Relaxed point defects in WN2Be (P63mc)

Each is one defect in a periodic cell, named by the atoms that it adds and removes. Nearby atoms may have rearranged, and its site needn't be the most stable one. Unless it was free, the lattice is the bulk crystal's, which may come from another functional.

W in place of one N atom (Be24N47W25, charge -1, atomic moments summing to 1.9 μB), loosely relaxed in r2SCAN+rVV10:
96
Lattice="8.5331 4.9266 0 0 9.8531 0 0 0 10.0656" pbc="T T T"
N 1.413 4.107 1.192
N 4.254 4.092 1.159
N 7.106 4.113 1.192
N 5.697 6.55 1.194
N 0.005 6.586 1.159
N 2.85 6.573 1.16
N 1.432 9.046 1.193
N 4.286 9.021 1.161
N 7.132 9.034 1.193
N 2.837 11.479 1.193
N 5.688 11.488 1.16
N 0.006 1.639 1.284
W 0.009 4.944 2.391
W 2.847 4.934 2.398
W 5.678 4.909 2.392
W 1.433 7.393 2.401
W 4.274 7.38 2.403
W 2.861 9.844 2.392
W 5.701 9.851 2.403
W 4.27 12.306 2.401
W 7.105 12.312 2.399
W 1.421 2.464 2.539
W 8.532 4.929 2.54
W 7.125 7.382 2.528
N 4.26 4.095 3.819
N 1.49 4.223 3.83
N 5.597 6.541 3.841
N 0.007 6.58 3.819
N 2.855 6.571 3.818
N 1.49 8.942 3.84
N 4.286 9.021 3.822
N 7.089 9.126 3.842
N 2.957 11.483 3.84
N 5.693 11.485 3.818
N 7.043 13.842 3.83
Be 2.852 3.283 4.595
Be 0.06 3.836 4.612
Be 6.659 5.421 4.615
Be 4.206 5.741 4.592
Be 1.465 5.822 4.591
Be 0.006 8.206 4.595
Be 2.89 8.163 4.589
Be 5.695 8.208 4.595
Be 1.843 10.434 4.573
Be 4.332 10.66 4.59
Be 7.088 10.731 4.591
Be 5.646 13.064 4.591
W 8.472 6.601 4.788
N 0.014 3.349 6.191
N 2.834 3.281 6.211
N 5.663 3.276 6.211
N 4.244 5.73 6.212
N 7.059 5.703 6.193
N 1.418 5.774 6.21
N 2.861 8.205 6.207
N 5.7 8.205 6.207
N 1.438 10.667 6.174
N 4.28 10.663 6.208
N 7.114 10.702 6.212
N 8.531 13.148 6.211
W 7.118 7.385 7.428
W 1.425 2.472 7.46
W 2.826 4.926 7.457
W 5.663 4.923 7.464
W 1.424 7.402 7.457
W 4.265 7.381 7.458
W 2.851 9.849 7.455
W 5.696 9.858 7.458
W 8.522 9.876 7.464
W 4.256 12.308 7.457
W 7.102 12.331 7.457
W 8.527 14.774 7.459
N 1.411 0.826 8.863
N 2.826 3.276 8.858
N 5.676 3.288 8.86
N 4.254 5.742 8.864
N 1.412 5.756 8.86
N 7.119 5.76 8.874
N 2.846 8.218 8.858
N 5.697 8.205 8.867
N 8.526 8.198 8.874
N 4.261 10.669 8.858
N 7.108 10.687 8.864
N 8.53 13.157 8.858
Be 4.261 4.107 9.64
Be 2.845 6.573 9.638
Be 4.275 9.027 9.638
Be 5.685 11.493 9.638
Be 8.53 11.5 9.64
Be 2.821 1.641 9.672
Be 1.409 4.091 9.67
Be 7.118 4.124 9.67
Be 5.714 6.584 9.668
Be 8.524 6.573 9.739
Be 7.11 9.002 9.667
Be 1.411 9.052 9.672

W in place of one N atom (Be24N47W25, charge -3), loosely relaxed in r2SCAN+rVV10:
96
Lattice="8.5331 4.9266 0 0 9.8531 0 0 0 10.0656" pbc="T T T"
N 1.403 4.106 1.189
N 4.252 4.098 1.16
N 7.101 4.121 1.19
N 2.842 6.568 1.156
N 5.695 6.555 1.19
N 1.427 9.049 1.194
N 4.273 9.028 1.159
N 7.125 9.032 1.19
N 2.831 11.482 1.193
N 5.688 11.497 1.156
N 8.532 11.51 1.16
N 8.532 6.569 1.296
W 2.835 4.929 2.397
W 5.676 4.922 2.392
W 1.426 7.395 2.399
W 4.263 7.384 2.395
W 2.851 9.849 2.398
W 5.691 9.859 2.395
W 8.531 9.865 2.393
W 4.264 12.31 2.399
W 7.103 12.323 2.397
W 7.115 7.387 2.548
W 1.414 2.463 2.554
W 8.529 4.935 2.556
N 4.254 4.099 3.82
N 1.476 4.221 3.836
N 2.843 6.567 3.818
N 5.559 6.557 3.832
N 1.493 8.927 3.841
N 4.278 9.025 3.82
N 7.055 9.15 3.832
N 2.969 11.487 3.841
N 5.687 11.498 3.817
N 8.532 11.509 3.819
N 7.036 13.854 3.835
Be 2.846 3.28 4.598
Be 0.002 3.77 4.576
Be 6.689 5.501 4.576
Be 4.201 5.741 4.593
Be 1.449 5.807 4.598
Be 0.006 8.214 4.598
Be 2.888 8.16 4.595
Be 5.704 8.204 4.6
Be 1.831 10.438 4.585
Be 4.331 10.663 4.596
Be 7.085 10.735 4.592
Be 5.651 13.084 4.597
W 8.53 6.569 4.842
N 2.831 3.275 6.205
N 5.654 3.271 6.212
N 0.03 3.381 6.157
N 4.241 5.721 6.207
N 7.041 5.675 6.155
N 1.417 5.784 6.212
N 0.002 8.228 6.205
N 2.881 8.201 6.208
N 5.713 8.198 6.204
N 1.497 10.634 6.177
N 4.293 10.648 6.209
N 7.122 10.711 6.205
W 0.001 0.002 7.423
W 1.424 2.463 7.426
W 7.143 7.371 7.403
W 2.83 4.926 7.463
W 5.67 4.918 7.461
W 1.435 7.407 7.463
W 4.282 7.37 7.462
W 2.86 9.843 7.464
W 5.714 9.85 7.462
W 8.53 9.874 7.462
W 4.258 12.298 7.464
W 7.103 12.331 7.462
N 1.416 0.824 8.889
N 0 3.262 8.876
N 2.836 3.277 8.89
N 5.675 3.288 8.87
N 4.261 5.736 8.874
N 1.413 5.758 8.87
N 7.132 5.759 8.875
N 0.002 8.221 8.89
N 2.861 8.207 8.873
N 5.692 8.209 8.896
N 4.278 10.662 8.873
N 7.117 10.687 8.875
Be 4.242 4.095 9.635
Be 2.846 6.574 9.631
Be 4.283 9.023 9.633
Be 5.685 11.491 9.631
Be 8.531 11.522 9.635
Be 0.001 1.641 9.737
Be 2.801 1.652 9.665
Be 1.408 4.073 9.659
Be 7.133 4.132 9.659
Be 5.726 6.59 9.657
Be 7.111 8.988 9.657
Be 1.39 9.063 9.665

W in place of one N atom (Be24N47W25, charge +2, atomic moments summing to 0.9 μB), loosely relaxed in r2SCAN+rVV10:
96
Lattice="8.5331 4.9266 0 0 9.8531 0 0 0 10.0656" pbc="T T T"
W 8.02 6.278 0.38
Be 2.802 3.266 0.537
N 2.822 1.675 1.131
N 1.433 4.077 1.13
N 4.205 4.075 1.126
N 7.154 4.245 1.111
N 5.825 6.547 1.11
N 2.839 6.558 1.174
N 1.419 9.018 1.192
N 4.256 9.031 1.171
N 7.092 9.039 1.192
N 5.675 11.503 1.172
N 8.523 11.495 1.169
W 1.362 2.431 2.421
W 2.831 4.94 2.442
W 5.675 4.924 2.406
W 1.42 7.381 2.413
W 4.272 7.388 2.39
W 2.836 9.851 2.403
W 5.677 9.864 2.414
W 8.522 9.851 2.403
W 4.269 12.302 2.441
W 7.11 12.326 2.388
W 7.087 7.408 2.486
W 0.003 9.83 2.483
N 1.397 4.106 3.825
N 4.243 4.094 3.809
N 7.059 4.087 3.825
N 5.644 6.535 3.826
N 2.845 6.566 3.801
N 8.516 6.561 3.849
N 1.461 9.012 3.841
N 4.258 9.021 3.796
N 7.109 9.08 3.84
N 2.831 11.477 3.823
N 5.686 11.502 3.802
N 8.516 11.496 3.796
Be 1.41 0.815 4.635
Be 2.792 3.259 4.631
Be 1.383 5.727 4.613
Be 4.246 5.744 4.607
Be 7.077 5.731 4.601
Be 2.823 8.204 4.603
Be 5.661 8.217 4.604
Be 8.519 8.211 4.634
Be 4.223 10.659 4.614
Be 7.09 10.668 4.603
Be 5.673 13.127 4.606
Be 8.519 13.12 4.602
N 1.369 0.804 6.236
N 2.767 3.244 6.245
N 1.362 5.712 6.209
N 4.182 5.715 6.199
N 7.057 5.722 6.189
N 2.785 8.177 6.2
N 5.632 8.187 6.198
N 8.487 8.18 6.234
N 4.202 10.646 6.21
N 7.047 10.648 6.2
N 5.614 13.089 6.199
N 8.481 13.107 6.198
W 5.617 4.89 7.396
W 8.47 4.898 7.442
W 1.359 7.357 7.439
W 4.201 7.363 7.426
W 7.051 7.359 7.442
W 2.783 9.809 7.445
W 5.624 9.823 7.44
W 8.459 9.831 7.444
W 7.051 12.284 7.426
W 1.344 2.426 7.514
W 4.197 2.426 7.464
W 2.772 4.893 7.464
N 6.985 5.68 8.729
N 4.214 5.734 8.844
N 5.619 8.187 8.844
N 7.043 10.657 8.85
N 5.646 13.106 8.845
N 8.472 13.099 8.845
N 2.795 3.261 8.913
N 1.348 5.736 8.858
N 2.789 8.169 8.85
N 8.429 8.186 8.892
N 1.34 10.607 8.895
N 4.215 10.623 8.858
Be 1.137 4.194 9.597
Be 4.412 4.196 9.568
Be 2.764 6.559 9.628
Be 5.537 6.609 9.569
Be 1.351 8.979 9.637
Be 4.216 8.986 9.624
Be 7.024 9.009 9.637
Be 2.773 11.217 9.596
Be 5.637 11.442 9.627
Be 8.461 11.486 9.623
Be 7.061 13.821 9.567

W in place of one N atom (Be24N47W25, charge -2, atomic moments summing to 0.9 μB), loosely relaxed in r2SCAN+rVV10:
96
Lattice="8.5331 4.9266 0 0 9.8531 0 0 0 10.0656" pbc="T T T"
N 1.409 4.101 1.195
N 4.253 4.096 1.161
N 7.107 4.118 1.195
N 0.001 6.584 1.16
N 2.848 6.569 1.156
N 5.699 6.556 1.193
N 1.43 9.045 1.194
N 4.281 9.023 1.157
N 7.126 9.03 1.192
N 2.835 11.481 1.193
N 5.69 11.492 1.156
N 0.009 1.638 1.294
W 0.001 4.942 2.393
W 2.839 4.934 2.4
W 5.675 4.918 2.393
W 1.433 7.387 2.398
W 4.268 7.383 2.398
W 2.857 9.846 2.393
W 5.693 9.857 2.397
W 4.272 12.306 2.399
W 7.103 12.317 2.4
W 0.001 0.003 2.549
W 1.42 2.46 2.549
W 7.125 7.382 2.534
N 4.254 4.097 3.818
N 1.476 4.218 3.833
N 0.001 6.583 3.818
N 2.848 6.569 3.817
N 5.576 6.552 3.832
N 1.492 8.929 3.835
N 4.281 9.024 3.821
N 7.065 9.141 3.831
N 2.964 11.485 3.838
N 5.689 11.493 3.817
N 7.04 13.854 3.831
Be 2.843 3.276 4.598
Be 0.014 3.805 4.598
Be 6.665 5.468 4.6
Be 4.202 5.739 4.591
Be 1.454 5.811 4.594
Be 0.008 8.217 4.597
Be 2.887 8.163 4.591
Be 5.698 8.208 4.594
Be 1.816 10.441 4.563
Be 4.328 10.662 4.591
Be 7.086 10.736 4.59
Be 5.649 13.077 4.593
W 8.484 6.594 4.83
N 2.832 3.279 6.209
N 5.657 3.273 6.211
N 0.038 3.375 6.175
N 4.244 5.723 6.209
N 7.049 5.672 6.174
N 1.417 5.781 6.212
N -0.001 8.226 6.209
N 2.868 8.203 6.207
N 5.712 8.198 6.204
N 1.453 10.661 6.172
N 4.286 10.659 6.208
N 7.121 10.707 6.208
W 1.429 2.47 7.446
W 7.143 7.372 7.42
W 8.532 14.773 7.448
W 0 4.948 7.464
W 2.829 4.931 7.462
W 5.67 4.917 7.464
W 1.428 7.406 7.46
W 4.276 7.375 7.456
W 2.854 9.849 7.451
W 5.707 9.851 7.455
W 4.258 12.304 7.462
W 7.099 12.33 7.461
N 2.83 3.28 8.878
N 5.677 3.288 8.87
N 4.263 5.741 8.868
N 1.414 5.758 8.869
N 7.131 5.761 8.88
N 2.856 8.212 8.861
N 5.7 8.204 8.872
N 8.531 8.189 8.88
N 1.425 10.672 8.877
N 4.273 10.663 8.862
N 7.114 10.682 8.866
N 8.53 13.153 8.875
Be 4.249 4.101 9.639
Be 2.847 6.574 9.633
Be 4.28 9.025 9.632
Be 5.686 11.492 9.633
Be 8.529 11.511 9.638
Be 2.81 1.642 9.668
Be 1.407 4.083 9.669
Be 7.122 4.129 9.669
Be 5.722 6.588 9.663
Be 8.532 6.57 9.742
Be 7.112 8.993 9.662
Be 1.406 9.06 9.668

W in place of one Be atom (Be23N48W25, charge +2), loosely relaxed in r2SCAN+rVV10:
96
Lattice="8.5331 4.9266 0 0 9.8531 0 0 0 10.0656" pbc="T T T"
N 2.836 1.653 1.184
N 1.427 4.109 1.185
N 4.277 4.113 1.176
N 2.842 6.577 1.171
N 5.702 6.573 1.179
N 1.408 9.047 1.184
N 4.259 9.042 1.173
N 7.112 9.032 1.19
N 5.689 11.498 1.177
N 8.529 11.495 1.179
N 7.117 13.938 1.226
N 8.497 6.616 1.33
W 4.273 2.47 2.417
W 0.004 4.932 2.425
W 2.853 4.937 2.413
W 5.693 4.929 2.431
W 1.423 7.392 2.416
W 4.262 7.397 2.412
W 2.842 9.861 2.418
W 5.684 9.862 2.419
W 7.112 12.308 2.436
W 1.446 2.488 2.457
W 7.079 7.421 2.482
W 8.53 14.764 2.469
N 2.855 1.649 3.825
N 1.439 4.12 3.825
N 4.274 4.113 3.819
N 7.113 4.106 3.848
N 0.009 6.568 3.826
N 2.849 6.576 3.814
N 5.678 6.574 3.837
N 1.429 9.03 3.829
N 4.261 9.038 3.813
N 7.105 9.05 3.839
N 5.687 11.496 3.825
N 0.001 1.654 3.867
Be 1.428 0.833 4.601
Be 0.01 3.302 4.596
Be 2.873 3.309 4.592
Be 5.692 3.286 4.604
Be 1.436 5.756 4.596
Be 4.266 5.762 4.603
Be 7.105 5.76 4.639
Be 0.002 8.192 4.597
Be 2.849 8.213 4.599
Be 5.656 8.226 4.608
Be 4.271 10.68 4.595
Be 7.106 10.674 4.601
N 0.044 3.333 6.186
N 2.875 3.302 6.186
N 1.439 5.761 6.197
N 4.265 5.763 6.205
N 7.113 5.779 6.242
N -0.001 8.172 6.198
N 2.856 8.212 6.204
N 5.649 8.216 6.199
N 1.421 10.667 6.195
N 4.266 10.667 6.196
N 7.112 10.681 6.201
N 5.698 13.132 6.203
W 1.458 2.489 7.4
W 2.856 4.933 7.439
W 5.657 4.914 7.448
W 0.014 4.97 7.432
W 1.438 7.385 7.438
W 4.277 7.388 7.446
W 7.161 7.504 7.418
W 2.858 9.844 7.432
W 5.685 9.857 7.433
W 4.271 12.311 7.432
W 7.111 12.304 7.441
W 8.531 14.74 7.404
N 2.85 3.279 8.843
N 0.071 3.402 8.836
N 1.437 5.759 8.844
N 0.027 8.173 8.84
N 1.494 10.663 8.824
N 4.264 10.668 8.844
N 7.107 10.683 8.849
N 5.654 13.073 8.844
N 4.245 5.738 8.858
N 2.853 8.208 8.85
N 5.71 8.228 8.857
N 6.971 5.361 8.957
W 8.378 6.47 9.534
Be 4.277 4.104 9.638
Be 1.497 4.174 9.647
Be 0.013 6.54 9.641
Be 2.843 6.565 9.635
Be 5.546 6.584 9.642
Be 4.255 9.043 9.635
Be 5.669 11.484 9.636
Be 1.452 8.89 9.661
Be 7.01 9.136 9.663
Be 2.952 11.541 9.654
Be 7.064 13.745 9.708

W in place of one Be atom (Be23N48W25, charge +1, atomic moments summing to 0.9 μB), loosely relaxed in r2SCAN+rVV10:
96
Lattice="8.5331 4.9266 0 0 9.8531 0 0 0 10.0656" pbc="T T T"
N 2.847 1.654 1.184
N 1.433 4.106 1.181
N 4.284 4.114 1.177
N 0 6.57 1.178
N 2.846 6.578 1.174
N 5.685 6.582 1.204
N 1.415 9.044 1.185
N 4.266 9.036 1.174
N 7.117 9.026 1.186
N 5.697 11.495 1.179
N 7.122 13.928 1.235
N 8.532 6.595 1.3
W 0.01 4.929 2.42
W 2.857 4.935 2.413
W 5.698 4.928 2.438
W 1.427 7.391 2.418
W 4.264 7.398 2.425
W 2.85 9.86 2.417
W 5.691 9.856 2.418
W 4.28 12.321 2.417
W 7.117 12.304 2.441
W 1.449 2.482 2.451
W 7.096 7.408 2.469
W 0.006 9.838 2.467
N 1.444 4.119 3.823
N 4.278 4.11 3.821
N 0.012 6.562 3.825
N 2.849 6.574 3.82
N 5.686 6.572 3.843
N 1.434 9.029 3.832
N 4.265 9.04 3.817
N 7.114 9.043 3.836
N 2.863 11.501 3.825
N 5.692 11.49 3.826
N 0.01 1.65 3.863
N 7.117 13.955 3.852
Be 1.441 0.833 4.595
Be 0.02 3.301 4.59
Be 2.876 3.306 4.591
Be 1.437 5.756 4.596
Be 4.271 5.76 4.606
Be 7.11 5.752 4.639
Be 0.002 8.193 4.602
Be 2.849 8.214 4.603
Be 5.665 8.221 4.606
Be 4.277 10.68 4.596
Be 7.112 10.67 4.602
Be 5.697 13.138 4.606
N 0.057 3.337 6.178
N 2.879 3.305 6.182
N 1.436 5.77 6.195
N 4.261 5.767 6.203
N 7.127 5.775 6.238
N 2.856 8.211 6.205
N 5.637 8.22 6.194
N 1.453 10.674 6.188
N 4.277 10.669 6.194
N 7.113 10.688 6.201
N 5.7 13.127 6.201
N 8.524 13.094 6.196
W 1.468 2.496 7.409
W 2.848 4.938 7.435
W 0.012 4.974 7.43
W 1.433 7.393 7.441
W 4.274 7.385 7.448
W 7.162 7.505 7.382
W 0.052 9.848 7.385
W 2.872 9.845 7.436
W 5.689 9.86 7.434
W 4.273 12.311 7.431
W 7.111 12.317 7.446
W 5.652 4.908 7.454
N 2.851 3.286 8.845
N 0.067 3.392 8.828
N 1.426 5.764 8.847
N 0.017 8.213 8.844
N 5.713 8.222 8.849
N 1.527 10.673 8.839
N 4.273 10.667 8.846
N 5.644 13.069 8.845
N 4.208 5.737 8.854
N 2.853 8.21 8.853
N 7.11 10.685 8.853
N 6.77 5.423 9.085
W 8.284 6.422 9.462
Be 4.268 4.106 9.636
Be 1.477 4.153 9.641
Be 0.008 6.555 9.637
Be 2.831 6.568 9.634
Be 4.264 9.039 9.633
Be 2.913 11.529 9.645
Be 5.67 11.477 9.636
Be 5.547 6.552 9.663
Be 1.444 8.938 9.651
Be 7.036 9.104 9.651
Be 7.035 13.771 9.713
